Relaxed point defects in CdGa4P4S (R3m)

Each is one defect in a periodic cell, named by the atoms that it adds and removes. Nearby atoms may have rearranged, and its site needn't be the most stable one. Unless it was free, the lattice is the bulk crystal's, which may come from another functional.

Cl in place of one S atom (Cd7ClGa28P28S6, atomic moments summing to 0.5 μB), relaxed in HSE06:
70
Lattice="-7.77 -6.729 0 1.9425 -10.0935 0 0 -2.243 16.1515" pbc="T T T"
Cd -3.701 -13.567 0.102
Cd -5.821 -9.865 0.111
Cd -0.192 -6.841 0.104
P -5.831 -16.824 2.491
P -1.947 -10.086 2.493
P -3.894 -6.725 2.49
P -1.956 -3.361 2.492
P -3.883 -13.464 2.562
P -5.835 -10.074 2.568
P -0.027 -6.74 2.563
Ga -5.83 -14.597 3.28
Ga -3.872 -11.21 3.278
Ga 0.002 -11.215 3.26
Ga -1.964 -7.86 3.299
Ga -5.824 -7.833 3.299
Ga -3.874 -4.497 3.292
Ga -0.014 -4.485 3.273
P -5.834 -14.582 5.65
P -3.887 -11.212 5.645
P 0 -11.21 5.627
P -0.01 -4.49 5.637
P -1.961 -7.857 5.661
P -5.833 -7.839 5.66
P -3.887 -4.486 5.651
Ga -3.882 -15.698 6.42
Ga -5.826 -12.338 6.399
Ga -1.928 -12.333 6.393
Ga -3.891 -8.978 6.42
Ga -0.001 -8.978 6.408
Ga -1.947 -5.611 6.404
Ga -0.001 -2.253 6.394
P -3.891 -15.696 8.782
P -5.828 -12.338 8.768
P -1.927 -12.331 8.754
P -3.889 -8.974 8.785
P -0.001 -8.971 8.774
P -1.959 -5.606 8.762
P -0.003 -2.257 8.755
Ga -5.823 -16.84 9.518
Ga -3.866 -13.45 9.521
Ga -5.826 -10.101 9.53
Ga -1.933 -10.099 9.531
Ga -3.885 -6.731 9.532
Ga -0.003 -6.725 9.517
Ga -1.935 -3.371 9.528
P -5.826 -16.835 11.87
P -3.879 -13.459 11.875
P -5.825 -10.097 11.907
P -1.94 -10.097 11.908
P -3.883 -6.733 11.91
P 0 -6.73 11.873
P -1.939 -3.368 11.908
Ga -5.821 -14.592 12.639
Ga -1.943 -14.581 12.624
Ga -3.876 -11.235 12.627
Ga 0.019 -11.217 12.624
Ga -5.829 -7.851 12.626
Ga -1.921 -7.853 12.627
Ga 0.011 -4.506 12.626
S -1.953 -14.572 14.941
S -3.877 -11.228 14.944
S 0.011 -11.209 14.941
S -5.845 -7.846 14.944
S -1.935 -7.84 14.943
S 0.002 -4.502 14.944
Cl -5.831 -14.569 15.439
Cd -1.934 -12.342 16.141
Cd -3.888 -8.972 16.126
Cd -1.942 -5.602 16.14
Cd -0.009 -2.25 16.139

Ru in place of one Cd atom (Cd6Ga28P28RuS7, atomic moments summing to 1.6 μB), relaxed in r2SCAN:
70
Lattice="-7.77 -6.729 0 1.9425 -10.0935 0 0 -2.243 16.1515" pbc="T T T"
Cd -3.921 -13.513 0.013
Cd -5.779 -10.084 0.026
Cd -1.949 -10.132 0.029
Cd -3.867 -6.721 0.024
Cd -0.025 -6.74 0.02
Cd -1.898 -3.303 0.025
P -5.842 -16.838 2.244
P -3.899 -13.469 2.509
P -5.834 -10.105 2.518
P -1.957 -10.102 2.517
P -3.895 -6.73 2.514
P -0.016 -6.741 2.509
P -1.944 -3.368 2.518
Ga -5.837 -14.64 3.212
Ga 0.034 -11.198 3.225
Ga -5.876 -7.836 3.208
Ga -3.889 -11.231 3.28
Ga -1.952 -7.86 3.274
Ga -3.885 -4.491 3.271
Ga 0.001 -4.503 3.274
P -5.839 -14.598 5.609
P -3.891 -11.217 5.649
P 0.009 -11.204 5.619
P -5.846 -7.845 5.605
P -3.889 -4.486 5.647
P -0.004 -4.488 5.649
P -1.953 -7.851 5.65
Ga -3.89 -15.708 6.392
Ga -5.826 -12.356 6.392
Ga -1.928 -12.335 6.392
Ga -3.897 -8.971 6.394
Ga 0.003 -8.975 6.408
Ga -1.942 -5.611 6.414
Ga 0.004 -2.243 6.399
P -3.894 -15.698 8.773
P -5.828 -12.344 8.774
P -1.937 -12.329 8.777
P -3.891 -8.966 8.779
P 0.001 -8.961 8.79
P -1.955 -5.605 8.795
P -0.004 -2.239 8.778
Ga -3.874 -13.46 9.541
Ga -5.823 -10.1 9.53
Ga -1.933 -10.09 9.546
Ga -5.823 -16.826 9.553
Ga -3.896 -6.732 9.554
Ga 0.003 -6.717 9.558
Ga -1.935 -3.363 9.555
P -5.837 -16.819 11.936
P -3.886 -13.451 11.92
P -5.82 -10.092 11.909
P -1.94 -10.079 11.93
P -3.898 -6.729 11.942
P 0.001 -6.703 11.947
P -1.946 -3.352 11.942
Ga -5.821 -14.577 12.674
Ga -1.94 -14.58 12.675
Ga -3.873 -11.212 12.665
Ga 0.001 -11.21 12.713
Ga -5.835 -7.867 12.686
Ga -1.935 -7.839 12.672
Ga 0.018 -4.453 12.702
S -5.848 -14.566 14.975
S -1.969 -14.625 14.976
S 0.049 -11.271 15.038
S -3.85 -11.2 14.962
S -5.929 -7.97 15.02
S -1.937 -7.799 14.974
S 0.062 -4.319 15.047
Ru -0.002 -2.23 15.984

Ru in place of one Cd atom (Cd6Ga28P28RuS7, charge +2), relaxed in r2SCAN:
70
Lattice="-7.77 -6.729 0 1.9425 -10.0935 0 0 -2.243 16.1515" pbc="T T T"
Cd -3.91 -13.388 0.035
Cd -5.756 -10.105 0.032
Cd -1.966 -10.149 0.031
Cd -3.843 -6.736 0.034
Cd 0.002 -6.711 0.039
Cd -1.966 -3.397 0.044
P -5.827 -16.827 2.162
P -3.874 -13.454 2.511
P -5.832 -10.118 2.51
P -1.964 -10.089 2.507
P -3.872 -6.716 2.509
P -0.025 -6.732 2.511
P -1.935 -3.386 2.515
Ga -5.83 -14.56 3.199
Ga -0.025 -11.232 3.197
Ga -5.803 -7.867 3.192
Ga -3.887 -11.224 3.298
Ga -1.946 -7.859 3.298
Ga -3.879 -4.488 3.292
Ga 0.005 -4.496 3.299
P -5.83 -14.609 5.59
P 0.026 -11.198 5.585
P -5.852 -7.837 5.586
P -3.882 -11.214 5.651
P -1.95 -7.848 5.66
P -3.885 -4.485 5.65
P -0.001 -4.494 5.659
Ga -3.882 -15.705 6.394
Ga -5.819 -12.356 6.385
Ga -1.919 -12.334 6.384
Ga -3.891 -8.973 6.393
Ga 0.005 -8.976 6.402
Ga -1.943 -5.611 6.425
Ga 0.009 -2.247 6.394
P -3.89 -15.708 8.772
P -5.82 -12.351 8.77
P -1.921 -12.329 8.768
P -3.885 -8.974 8.787
P 0.011 -8.963 8.784
P -1.95 -5.61 8.807
P 0.005 -2.243 8.774
Ga -5.819 -16.833 9.539
Ga -3.863 -13.465 9.515
Ga -5.819 -10.108 9.526
Ga -1.913 -10.1 9.54
Ga 0.01 -6.718 9.547
Ga -1.925 -3.366 9.539
Ga -3.895 -6.742 9.55
P -5.82 -16.813 11.936
P -3.872 -13.456 11.901
P -5.813 -10.099 11.932
P -1.921 -10.096 11.948
P 0.007 -6.713 11.948
P -1.94 -3.364 11.941
P -3.891 -6.742 11.952
Ga -5.806 -14.566 12.656
Ga -1.941 -14.589 12.658
Ga -3.86 -11.229 12.66
Ga 0.043 -11.232 12.67
Ga -5.839 -7.869 12.664
Ga -1.926 -7.854 12.661
Ga 0.014 -4.464 12.664
S -5.856 -14.554 14.961
S -1.942 -14.619 14.963
S -3.842 -11.2 14.964
S -1.926 -7.85 14.965
S 0.177 -11.33 15.109
S -5.972 -7.904 15.089
S 0.007 -4.327 15.096
Ru -7.734 -8.991 15.974

Ru in place of one Cd atom (Cd6Ga28P28RuS7, charge -2, atomic moments summing to 1.6 μB), loosely relaxed in r2SCAN:
70
Lattice="-7.77 -6.729 0 1.9425 -10.0935 0 0 -2.243 16.1515" pbc="T T T"
Cd -1.859 -10.102 -0.001
Cd -5.863 -9.924 0.019
Cd -1.894 -3.224 0.024
Ru -0.016 -0.261 0.002
P -5.855 -16.788 2.285
P -3.914 -13.455 2.502
P -5.845 -10.06 2.519
P -1.963 -10.086 2.506
P -3.91 -6.722 2.502
P -0.005 -6.718 2.489
P -1.967 -3.337 2.524
Ga -5.838 -14.649 3.235
Ga -3.9 -11.211 3.246
Ga 0.058 -11.155 3.221
Ga -5.915 -7.781 3.225
Ga -1.947 -7.839 3.236
Ga -0.012 -4.478 3.24
Ga -3.899 -4.482 3.255
P -5.844 -14.581 5.644
P -3.902 -11.208 5.636
P -0.01 -11.214 5.624
P -5.843 -7.841 5.635
P -1.952 -7.844 5.628
P -3.907 -4.472 5.645
P -0.018 -4.479 5.635
Ga -3.896 -15.706 6.419
Ga -5.836 -12.344 6.401
Ga -1.944 -12.323 6.408
Ga -3.891 -8.964 6.399
Ga -0.003 -8.987 6.401
Ga -1.955 -5.606 6.405
Ga -0.004 -2.237 6.41
P -3.893 -15.712 8.798
P -5.838 -12.345 8.777
P -1.961 -12.34 8.79
P -3.89 -8.984 8.78
P -0.006 -8.986 8.775
P -1.954 -5.613 8.783
P -0.006 -2.249 8.791
Ga -0.003 -6.755 9.546
Ga -5.829 -16.836 9.59
Ga -3.892 -13.471 9.572
Ga -5.819 -10.106 9.568
Ga -1.935 -10.102 9.578
Ga -3.884 -6.749 9.575
Ga -1.952 -3.369 9.566
P -3.888 -13.472 11.944
P -5.841 -10.093 11.929
P -1.945 -10.112 11.949
P -0.001 -6.779 11.897
P -3.891 -6.748 11.944
P -1.945 -3.369 11.929
P -5.829 -16.857 11.959
Ga 0.004 -4.538 12.638
Ga -5.823 -14.615 12.7
Ga -1.924 -14.601 12.688
Ga -3.894 -11.221 12.682
Ga -1.94 -7.866 12.69
Ga 0.007 -11.24 12.789
Ga -5.824 -7.874 12.796
S -0.008 -4.467 14.881
S -2.006 -14.619 14.978
S -5.85 -14.504 14.987
S -3.834 -11.193 14.971
S -1.946 -7.81 14.981
S 0.167 -11.325 15.071
S -6.031 -7.981 15.077
Cd -3.981 -15.803 16.142
Cd -0.002 -9.042 16.12
Cd -3.948 -8.902 16.139

Ru in place of one Cd atom (Cd6Ga28P28RuS7, charge -1, atomic moments summing to 2.4 μB), relaxed in r2SCAN:
70
Lattice="-7.77 -6.729 0 1.9425 -10.0935 0 0 -2.243 16.1515" pbc="T T T"
Cd -3.928 -13.494 0.021
Cd -5.845 -10.062 0.02
Cd -1.917 -10.113 0.019
Cd -0.008 -6.766 0.015
Cd -3.917 -6.726 0.014
Cd -1.937 -3.359 0.019
P -5.844 -16.817 2.252
P -3.901 -13.454 2.518
P -5.843 -10.091 2.518
P -1.959 -10.098 2.517
P -3.904 -6.727 2.514
P -0.019 -6.731 2.513
P -1.955 -3.364 2.517
Ga -5.835 -14.649 3.217
Ga 0.054 -11.183 3.216
Ga -5.897 -7.818 3.217
Ga -3.896 -11.218 3.277
Ga -1.955 -7.856 3.268
Ga -3.89 -4.487 3.269
Ga -0.006 -4.493 3.268
P -5.845 -14.591 5.622
P -0.002 -11.208 5.621
P -5.856 -7.841 5.622
P -3.895 -11.212 5.654
P -1.957 -7.849 5.652
P -3.902 -4.489 5.651
P -0.011 -4.486 5.651
Ga -3.902 -15.706 6.41
Ga -5.831 -12.352 6.399
Ga -1.934 -12.338 6.398
Ga -3.905 -8.967 6.399
Ga -0.001 -8.98 6.41
Ga -1.948 -5.609 6.417
Ga -0.006 -2.241 6.409
P -3.898 -15.705 8.789
P -5.84 -12.344 8.783
P -1.943 -12.338 8.782
P -3.9 -8.973 8.783
P -0.01 -8.979 8.789
P -1.956 -5.612 8.794
P -0.014 -2.247 8.788
Ga -3.884 -13.464 9.549
Ga -5.83 -16.834 9.568
Ga -5.834 -10.103 9.559
Ga -1.946 -10.102 9.558
Ga -3.893 -6.738 9.564
Ga -0.004 -6.739 9.558
Ga -1.943 -3.373 9.572
P -5.833 -16.836 11.942
P -3.894 -13.465 11.923
P -5.841 -10.103 11.936
P -1.951 -10.101 11.934
P -3.895 -6.736 11.938
P -0.006 -6.74 11.93
P -1.946 -3.368 11.947
Ga -5.828 -14.598 12.682
Ga -1.941 -14.588 12.683
Ga -3.89 -11.224 12.679
Ga -0.003 -11.223 12.731
Ga -5.824 -7.865 12.726
Ga -1.943 -7.861 12.679
Ga 0 -4.506 12.725
S -5.849 -14.562 14.975
S -1.97 -14.607 14.976
S 0.057 -11.263 15.028
S -3.872 -11.223 14.972
S -5.9 -7.892 15.021
S -1.951 -7.858 14.97
S -0.014 -4.428 15.021
Ru -0.003 -2.263 16.023

Ru in place of one Cd atom (Cd6Ga28P28RuS7, charge +1, atomic moments summing to 0.8 μB), relaxed in r2SCAN:
70
Lattice="-7.77 -6.729 0 1.9425 -10.0935 0 0 -2.243 16.1515" pbc="T T T"
Cd -3.927 -13.461 0.022
Cd -1.933 -10.151 0.029
Cd -5.785 -10.08 0.013
Cd 0.006 -6.754 0.034
Cd -3.876 -6.712 0.017
Cd -1.915 -3.349 0.027
P -5.861 -16.801 2.26
P -3.893 -13.455 2.51
P -5.843 -10.097 2.504
P -1.965 -10.087 2.514
P -3.895 -6.715 2.504
P -0.025 -6.725 2.516
P -1.945 -3.361 2.514
Ga -5.839 -14.581 3.23
Ga -0.004 -11.203 3.229
Ga -5.848 -7.841 3.208
Ga -3.896 -11.217 3.284
Ga -1.956 -7.851 3.285
Ga -3.885 -4.483 3.279
Ga -0.004 -4.485 3.286
P -5.833 -14.594 5.613
P -3.888 -11.214 5.646
P 0.01 -11.201 5.612
P -5.849 -7.837 5.602
P -3.889 -4.482 5.647
P -1.949 -7.848 5.653
P -0.001 -4.486 5.653
Ga -3.885 -15.703 6.399
Ga -5.822 -12.351 6.393
Ga -1.927 -12.333 6.392
Ga -3.89 -8.971 6.39
Ga 0.006 -8.974 6.405
Ga -1.941 -5.608 6.412
Ga 0.005 -2.241 6.396
P -3.883 -15.708 8.778
P -5.821 -12.349 8.773
P -1.929 -12.332 8.776
P -3.877 -8.969 8.781
P 0.004 -8.967 8.784
P -1.942 -5.61 8.791
P 0.007 -2.246 8.775
Ga -5.82 -16.831 9.536
Ga -3.866 -13.467 9.532
Ga -5.81 -10.106 9.52
Ga 0.012 -6.725 9.547
Ga -1.929 -3.367 9.538
Ga -1.917 -10.101 9.551
Ga -3.881 -6.737 9.551
P -5.816 -16.819 11.923
P -3.87 -13.461 11.914
P -5.801 -10.105 11.905
P -3.882 -6.748 11.945
P 0.011 -6.721 11.938
P -1.936 -3.375 11.927
P -1.905 -10.106 11.957
Ga 0.028 -4.47 12.648
Ga -5.807 -14.578 12.661
Ga -1.932 -14.597 12.665
Ga -3.853 -11.227 12.666
Ga 0.061 -11.249 12.698
Ga -5.831 -7.877 12.651
Ga -1.919 -7.858 12.669
S -5.857 -14.554 14.966
S -1.956 -14.636 14.969
S -3.826 -11.202 14.97
S -5.984 -7.937 15.012
S -1.919 -7.84 14.977
S 0.026 -4.312 15.01
S 0.197 -11.35 15.093
Ru -7.719 -9.006 16.025

Ru in place of one Cd atom (Cd6Ga28P28RuS7, charge +2), relaxed in HSE06:
70
Lattice="-7.77 -6.729 0 1.9425 -10.0935 0 0 -2.243 16.1515" pbc="T T T"
Cd -3.921 -13.398 0.03
Cd -1.964 -10.158 0.024
Cd -5.756 -10.095 0.026
Cd -3.845 -6.74 0.03
Cd 0.005 -6.708 0.033
Cd -1.967 -3.389 0.038
P -5.826 -16.826 2.177
P -3.873 -13.455 2.509
P -5.833 -10.117 2.509
P -1.964 -10.088 2.505
P -3.871 -6.718 2.509
P -0.019 -6.728 2.51
P -1.941 -3.383 2.515
Ga -5.825 -14.552 3.205
Ga -0.031 -11.234 3.204
Ga -5.794 -7.873 3.198
Ga -3.885 -11.224 3.297
Ga -1.94 -7.858 3.295
Ga -3.88 -4.491 3.295
Ga 0.003 -4.493 3.298
P -5.83 -14.609 5.593
P 0.027 -11.196 5.59
P -5.85 -7.836 5.588
P -3.887 -11.215 5.653
P -1.949 -7.851 5.659
P -3.884 -4.483 5.656
P -0.004 -4.492 5.66
Ga -3.881 -15.705 6.393
Ga -5.823 -12.357 6.385
Ga -1.92 -12.329 6.38
Ga -3.891 -8.974 6.392
Ga 0.006 -8.974 6.402
Ga -1.942 -5.615 6.422
Ga 0.01 -2.245 6.39
P -3.885 -15.705 8.772
P -5.822 -12.35 8.77
P -1.922 -12.329 8.765
P -3.881 -8.974 8.785
P 0.009 -8.964 8.787
P -1.95 -5.615 8.806
P 0.005 -2.242 8.772
Ga -5.816 -16.829 9.529
Ga -3.863 -13.461 9.515
Ga -5.818 -10.106 9.517
Ga -1.915 -10.102 9.541
Ga 0.01 -6.72 9.549
Ga -1.927 -3.369 9.529
Ga -3.894 -6.744 9.556
P -5.822 -16.81 11.931
P -3.872 -13.457 11.903
P -5.807 -10.101 11.926
P -1.944 -3.371 11.934
P -1.914 -10.097 11.953
P -3.894 -6.747 11.962
P 0.006 -6.708 11.955
Ga -5.807 -14.563 12.657
Ga -1.945 -14.593 12.662
Ga -3.853 -11.231 12.661
Ga 0.049 -11.24 12.656
Ga -5.848 -7.875 12.655
Ga -1.924 -7.854 12.667
Ga 0.017 -4.454 12.652
S -1.949 -14.627 14.968
S -5.857 -14.549 14.963
S -3.836 -11.201 14.966
S -1.927 -7.847 14.974
S 0.187 -11.337 15.109
S -5.994 -7.923 15.097
S 0.007 -4.302 15.1
Ru -7.744 -8.986 15.99

Ru in place of one Cd atom (Cd6Ga28P28RuS7, charge +1, atomic moments summing to 0.8 μB), relaxed in HSE06:
70
Lattice="-7.77 -6.729 0 1.9425 -10.0935 0 0 -2.243 16.1515" pbc="T T T"
Cd -3.933 -13.47 0.014
Cd -1.928 -10.155 0.02
Cd -5.783 -10.073 0.005
Cd 0.01 -6.758 0.025
Cd -3.878 -6.714 0.009
Cd -1.911 -3.343 0.017
P -5.866 -16.799 2.285
P -3.901 -13.458 2.507
P -5.846 -10.09 2.499
P -1.965 -10.087 2.509
P -3.899 -6.711 2.5
P -0.023 -6.724 2.512
P -1.947 -3.353 2.507
Ga -5.842 -14.583 3.239
Ga -0.007 -11.201 3.236
Ga -5.85 -7.837 3.211
Ga -3.898 -11.217 3.273
Ga -1.957 -7.849 3.275
Ga -3.886 -4.477 3.274
Ga -0.007 -4.484 3.277
P -5.835 -14.591 5.621
P -3.893 -11.214 5.642
P 0.009 -11.199 5.619
P -5.847 -7.836 5.605
P -1.951 -7.846 5.647
P -3.889 -4.478 5.647
P -0.005 -4.483 5.65
Ga -3.883 -15.702 6.398
Ga -5.825 -12.348 6.393
Ga -1.93 -12.327 6.39
Ga -3.89 -8.971 6.389
Ga 0.002 -8.97 6.406
Ga -1.942 -5.608 6.41
Ga 0.005 -2.24 6.396
P -3.879 -15.706 8.78
P -5.822 -12.347 8.774
P -1.93 -12.332 8.775
P -3.873 -8.975 8.781
P 0.005 -8.967 8.788
P -1.944 -5.612 8.793
P 0.008 -2.245 8.776
Ga -5.817 -16.829 9.533
Ga -3.866 -13.465 9.531
Ga -5.808 -10.105 9.518
Ga -1.929 -3.369 9.534
Ga -1.915 -10.104 9.559
Ga -3.88 -6.743 9.554
Ga 0.012 -6.726 9.55
P -5.815 -16.82 11.924
P -3.868 -13.464 11.916
P -5.797 -10.108 11.906
P 0.012 -6.72 11.944
P -1.937 -3.376 11.926
P -1.897 -10.109 11.966
P -3.882 -6.752 11.951
Ga -5.833 -7.882 12.649
Ga 0.029 -4.467 12.644
Ga -5.804 -14.578 12.664
Ga -1.932 -14.6 12.67
Ga 0.066 -11.253 12.7
Ga -3.847 -11.23 12.668
Ga -1.917 -7.861 12.677
S -5.856 -14.552 14.968
S -1.958 -14.641 14.975
S -3.821 -11.204 14.972
S -5.995 -7.951 15.012
S -1.918 -7.84 14.985
S 0.03 -4.298 15.006
S 0.207 -11.357 15.094
Ru -7.718 -9.009 16.034

Ru in place of one Cd atom (Cd6Ga28P28RuS7, atomic moments summing to 1.6 μB), relaxed in HSE06:
70
Lattice="-7.77 -6.729 0 1.9425 -10.0935 0 0 -2.243 16.1515" pbc="T T T"
Cd -3.925 -13.526 -0.001
Cd -5.798 -10.075 0.014
Cd -1.948 -10.138 0.015
Cd -0.015 -6.757 0.008
Cd -3.864 -6.723 0.012
Cd -1.894 -3.295 0.011
P -5.837 -16.842 2.279
P -3.902 -13.473 2.502
P -5.836 -10.097 2.512
P -1.954 -10.101 2.511
P -3.896 -6.73 2.508
P -0.01 -6.739 2.505
P -1.946 -3.359 2.51
Ga -5.835 -14.643 3.217
Ga 0.034 -11.194 3.23
Ga -5.872 -7.834 3.219
Ga -3.89 -11.232 3.268
Ga -1.949 -7.859 3.268
Ga -3.884 -4.49 3.264
Ga -0.002 -4.497 3.265
P -5.837 -14.596 5.614
P -3.895 -11.219 5.643
P 0.004 -11.204 5.624
P -1.95 -7.852 5.647
P -5.843 -7.845 5.615
P -3.892 -4.484 5.647
P -0.008 -4.484 5.646
Ga -3.889 -15.707 6.399
Ga -5.831 -12.354 6.391
Ga -1.932 -12.333 6.394
Ga -3.893 -8.973 6.392
Ga 0.004 -8.974 6.411
Ga -1.942 -5.611 6.411
Ga 0.002 -2.239 6.402
P -3.89 -15.698 8.782
P -5.83 -12.342 8.775
P -1.937 -12.33 8.779
P -3.889 -8.968 8.776
P 0 -8.961 8.795
P -1.952 -5.606 8.795
P -0.007 -2.239 8.784
Ga -3.875 -13.458 9.543
Ga -5.824 -10.098 9.531
Ga -1.935 -10.091 9.549
Ga -5.823 -16.824 9.557
Ga -3.891 -6.735 9.559
Ga 0.004 -6.718 9.567
Ga -1.938 -3.366 9.56
P -5.835 -16.821 11.941
P -3.885 -13.453 11.924
P -5.821 -10.093 11.91
P -1.938 -10.08 11.933
P -3.897 -6.733 11.945
P -1.946 -3.357 11.944
P 0.002 -6.7 11.957
Ga -5.82 -14.578 12.681
Ga -1.941 -14.584 12.678
Ga -3.872 -11.213 12.669
Ga 0.001 -11.215 12.705
Ga -5.835 -7.869 12.682
Ga -1.933 -7.842 12.682
Ga 0.017 -4.449 12.704
S -5.845 -14.566 14.98
S -1.971 -14.63 14.977
S 0.035 -11.274 15.018
S -3.856 -11.206 14.965
S -5.919 -7.976 15.007
S -1.927 -7.799 14.983
S 0.058 -4.299 15.041
Ru 1.939 -12.309 15.99

Ru in place of one Cd atom (Cd6Ga28P28RuS7, charge -1, atomic moments summing to 2.5 μB), relaxed in HSE06:
70
Lattice="-7.77 -6.729 0 1.9425 -10.0935 0 0 -2.243 16.1515" pbc="T T T"
Cd -3.929 -13.501 0.008
Cd -5.856 -10.055 0.007
Cd -1.908 -10.108 0.006
Cd -0.002 -6.773 0.002
Cd -3.929 -6.726 0
Cd -1.932 -3.349 0.003
P -5.845 -16.823 2.289
P -3.909 -13.461 2.513
P -5.845 -10.088 2.512
P -1.953 -10.099 2.511
P -3.909 -6.731 2.506
P -0.013 -6.737 2.508
P -1.955 -3.36 2.509
Ga -5.836 -14.658 3.224
Ga 0.054 -11.185 3.225
Ga -5.899 -7.818 3.223
Ga -3.895 -11.219 3.262
Ga -1.956 -7.855 3.259
Ga -3.891 -4.488 3.259
Ga -0.007 -4.496 3.259
P -5.844 -14.588 5.626
P -3.9 -11.216 5.646
P -0.006 -11.21 5.627
P -1.956 -7.853 5.648
P -5.849 -7.845 5.626
P -3.902 -4.489 5.648
P -0.012 -4.484 5.648
Ga -3.9 -15.708 6.41
Ga -5.835 -12.351 6.404
Ga -1.939 -12.337 6.399
Ga -3.901 -8.972 6.402
Ga -0.001 -8.979 6.412
Ga -1.948 -5.611 6.411
Ga -0.005 -2.24 6.411
P -3.896 -15.705 8.791
P -5.839 -12.341 8.788
P -1.946 -12.339 8.782
P -3.898 -8.976 8.786
P -0.009 -8.979 8.793
P -1.955 -5.611 8.791
P -0.013 -2.249 8.792
Ga -5.829 -16.834 9.573
Ga -3.884 -13.464 9.557
Ga -5.832 -10.101 9.57
Ga -1.946 -10.102 9.562
Ga -3.89 -6.739 9.567
Ga -0.004 -6.737 9.564
Ga -1.945 -3.373 9.574
P -5.834 -16.837 11.945
P -3.892 -13.465 11.931
P -5.84 -10.098 11.944
P -1.949 -10.102 11.937
P -3.893 -6.737 11.94
P -0.005 -6.734 11.936
P -1.944 -3.367 11.947
Ga -5.828 -14.597 12.688
Ga -1.938 -14.589 12.687
Ga -3.889 -11.223 12.685
Ga -0.003 -11.224 12.73
Ga -5.824 -7.861 12.729
Ga -1.94 -7.862 12.688
Ga 0.001 -4.501 12.727
S -5.845 -14.561 14.979
S -1.971 -14.602 14.978
S 0.046 -11.255 15.011
S -3.875 -11.227 14.976
S -5.891 -7.885 15.008
S -1.951 -7.857 14.979
S -0.015 -4.436 15.008
Ru -0.006 -2.259 16.036

Ru in place of one Cd atom (Cd6Ga28P28RuS7, charge -2, atomic moments summing to 1.6 μB), relaxed in HSE06:
70
Lattice="-7.77 -6.729 0 1.9425 -10.0935 0 0 -2.243 16.1515" pbc="T T T"
Cd -5.868 -9.936 0.01
Cd -1.898 -3.238 0.011
Ru -0.016 -0.241 0.003
P -5.85 -16.792 2.29
P -3.921 -13.451 2.508
P -5.847 -10.068 2.514
P -1.958 -10.088 2.504
P -3.908 -6.713 2.502
P -0.014 -6.719 2.494
P -1.961 -3.335 2.517
Ga -5.845 -14.652 3.231
Ga -3.898 -11.206 3.248
Ga 0.062 -11.154 3.223
Ga -5.911 -7.788 3.219
Ga -1.954 -7.842 3.243
Ga -3.898 -4.47 3.25
Ga -0.013 -4.48 3.246
P -5.845 -14.573 5.639
P -3.902 -11.213 5.642
P -0.012 -11.207 5.631
P -5.844 -7.834 5.633
P -1.954 -7.846 5.638
P -3.906 -4.486 5.645
P -0.012 -4.48 5.644
Ga -3.903 -15.7 6.414
Ga -5.835 -12.342 6.408
Ga -1.944 -12.333 6.393
Ga -3.898 -8.967 6.391
Ga 0.001 -8.979 6.4
Ga -1.949 -5.607 6.403
Ga -0.005 -2.234 6.4
P -3.898 -15.71 8.796
P -5.838 -12.336 8.786
P -1.955 -12.34 8.774
P -3.88 -8.976 8.773
P -0.006 -8.996 8.777
P -1.956 -5.612 8.783
P -0.009 -2.251 8.78
Ga -0.003 -6.757 9.538
Ga -5.828 -16.842 9.592
Ga -3.888 -13.467 9.564
Ga -5.817 -10.093 9.563
Ga -1.938 -10.108 9.583
Ga -3.888 -6.743 9.577
Ga -1.951 -3.368 9.567
P -3.889 -13.476 11.933
P -5.83 -10.103 11.925
P -3.9 -6.751 11.948
P -0.004 -6.773 11.892
P -1.947 -3.37 11.931
P -5.827 -16.85 11.964
P -1.937 -10.112 11.956
Ga -5.826 -14.607 12.703
Ga -1.927 -14.6 12.694
Ga -3.887 -11.229 12.69
Ga -1.941 -7.864 12.698
Ga 0.005 -4.534 12.651
Ga 0.012 -11.242 12.796
Ga -5.829 -7.884 12.799
S -0.01 -4.453 14.895
S -2.009 -14.622 14.984
S -5.85 -14.511 14.99
S -3.835 -11.199 14.979
S -1.946 -7.818 14.987
S 0.171 -11.318 15.067
S -6.031 -7.976 15.069
Cd -3.984 -15.807 16.142
Cd -1.849 -12.345 16.142
Cd 0.002 -9.045 16.121
Cd -3.957 -8.907 16.132

Bi in place of one Cd atom (BiCd6Ga28P28S7, charge +1), loosely relaxed in r2SCAN:
70
Lattice="-7.77 -6.729 0 1.9425 -10.0935 0 0 -2.243 16.1515" pbc="T T T"
Cd -3.844 -13.388 0.044
Cd -5.799 -10.163 0.049
Cd -3.782 -6.776 0.047
Cd 0 -6.65 0.049
Cd -2.046 -10.099 0.051
Cd -2.034 -3.391 0.056
P -3.888 -13.461 2.525
P -5.837 -10.104 2.528
P -1.957 -10.095 2.529
P -3.891 -6.731 2.525
P -0.01 -6.74 2.526
P -1.949 -3.375 2.531
P -5.837 -16.836 2.576
Ga -5.825 -14.571 3.296
Ga -3.887 -11.226 3.3
Ga -0.023 -11.238 3.297
Ga -5.808 -7.872 3.292
Ga -1.947 -7.858 3.295
Ga -3.885 -4.494 3.291
Ga 0.002 -4.502 3.292
P -5.834 -14.578 5.655
P -3.894 -11.214 5.659
P -0.013 -11.218 5.655
P -5.832 -7.852 5.65
P -1.947 -7.849 5.655
P -3.894 -4.487 5.652
P -0.005 -4.482 5.653
Ga -3.884 -15.706 6.409
Ga -5.828 -12.339 6.414
Ga -1.946 -12.343 6.418
Ga -3.883 -8.974 6.411
Ga 0.001 -8.978 6.409
Ga -1.94 -5.607 6.406
Ga 0.001 -2.245 6.407
P -3.889 -15.699 8.779
P -5.828 -12.336 8.783
P -1.95 -12.34 8.785
P -3.89 -8.968 8.777
P -0.002 -8.977 8.777
P -1.938 -5.604 8.772
P -0.004 -2.244 8.779
Ga -5.821 -16.829 9.534
Ga -3.883 -13.463 9.544
Ga -5.823 -10.097 9.532
Ga -1.945 -10.094 9.523
Ga -3.872 -6.724 9.519
Ga 0.007 -6.738 9.523
Ga -1.939 -3.367 9.533
P -5.829 -16.82 11.917
P -3.889 -13.454 11.921
P -5.825 -10.091 11.913
P -1.962 -10.078 11.895
P -3.868 -6.713 11.891
P 0.005 -6.74 11.898
P -1.943 -3.361 11.914
Ga -1.939 -14.576 12.65
Ga -0.017 -11.205 12.597
Ga -5.798 -7.841 12.597
Ga 0.008 -4.502 12.602
Ga -5.817 -14.582 12.66
Ga -3.878 -11.219 12.658
Ga -1.933 -7.846 12.653
S -0.194 -11.116 14.911
S -5.621 -7.757 14.911
S -0.018 -4.644 14.934
S -5.809 -14.622 14.965
S -1.923 -14.533 14.954
S -3.948 -11.21 14.962
S -1.926 -7.828 14.956
Bi -5.823 -19.03 15.954
